Relaxed surfaces of Ga (Fm-3m)

Miller indices refer to the conventional cell with roughly a = 4.1 Å. A slab's termination, or an adsorbate's site, needn't be the most stable one. Unless it was free, the lattice is the bulk crystal's, which may come from another functional.

A (111) slab (Ga7), relaxed in PBEsol:
7
Lattice="2.9248 0 0 -1.4624 2.533 0 0 0 28.2686" pbc="T T F"
Ga 0 0 7.028
Ga 0 1.689 9.392
Ga 1.462 0.844 11.725
Ga 0 0 14.134
Ga 0 1.689 16.544
Ga 1.462 0.844 18.877
Ga 0 0 21.241

A (110) slab (Ga22), relaxed in PBEsol:
22
Lattice="2.9248 0 0 0 8.2726 0 0 0 30.0265" pbc="T T F"
Ga 0 0.079 7.384
Ga 1.462 2.133 8.62
Ga 1.462 6.299 8.658
Ga 0 4.197 9.775
Ga 0 0.088 10.201
Ga 1.462 2.209 11.434
Ga 1.462 6.186 11.441
Ga 0 4.218 12.79
Ga 0 8.229 12.917
Ga 1.462 2.014 14.206
Ga 1.462 6.262 14.411
Ga 0 4.079 15.616
Ga 0 0.055 15.82
Ga 1.462 2.112 17.11
Ga 1.462 6.123 17.236
Ga 0 4.155 18.585
Ga 0 8.131 18.592
Ga 1.462 1.98 19.826
Ga 1.462 6.144 20.251
Ga 0 4.041 21.368
Ga 0 8.208 21.407
Ga 1.462 1.989 22.642

A (331) slab (Ga32), relaxed in PBEsol:
32
Lattice="2.9248 0 0 0 12.749 0 0 0 29.123" pbc="T T F"
Ga 0 0.178 7.201
Ga 1.462 2.424 8.107
Ga 0 8.823 8.139
Ga 1.462 11.115 8.833
Ga 0 4.694 8.883
Ga 1.462 6.979 9.666
Ga 0 0.696 9.97
Ga 1.462 3.054 10.874
Ga 0 9.445 10.857
Ga 0 5.425 11.678
Ga 1.462 11.752 11.737
Ga 1.462 7.735 12.569
Ga 0 1.339 12.705
Ga 1.462 3.717 13.613
Ga 0 10.071 13.668
Ga 0 6.076 14.514
Ga 1.462 12.376 14.609
Ga 0 1.986 15.51
Ga 1.462 8.382 15.455
Ga 1.462 4.364 16.418
Ga 0 10.718 16.554
Ga 1.462 0.279 17.445
Ga 0 6.701 17.385
Ga 0 2.649 18.249
Ga 1.462 9.007 18.266
Ga 1.462 5.008 19.153
Ga 0 11.473 19.457
Ga 1.462 1.009 20.24
Ga 0 7.338 20.29
Ga 0 3.28 21.016
Ga 1.462 9.629 20.984
Ga 1.462 5.526 21.922

A (100) slab (Ga8), relaxed in PBEsol:
8
Lattice="2.9248 0 0 0 2.9248 0 0 0 28.4171" pbc="T T F"
Ga 0 0 7.054
Ga 1.462 1.462 9.118
Ga 0 0 11.165
Ga 1.462 1.462 13.196
Ga 0 0 15.221
Ga 1.462 1.462 17.252
Ga 0 0 19.299
Ga 1.462 1.462 21.363
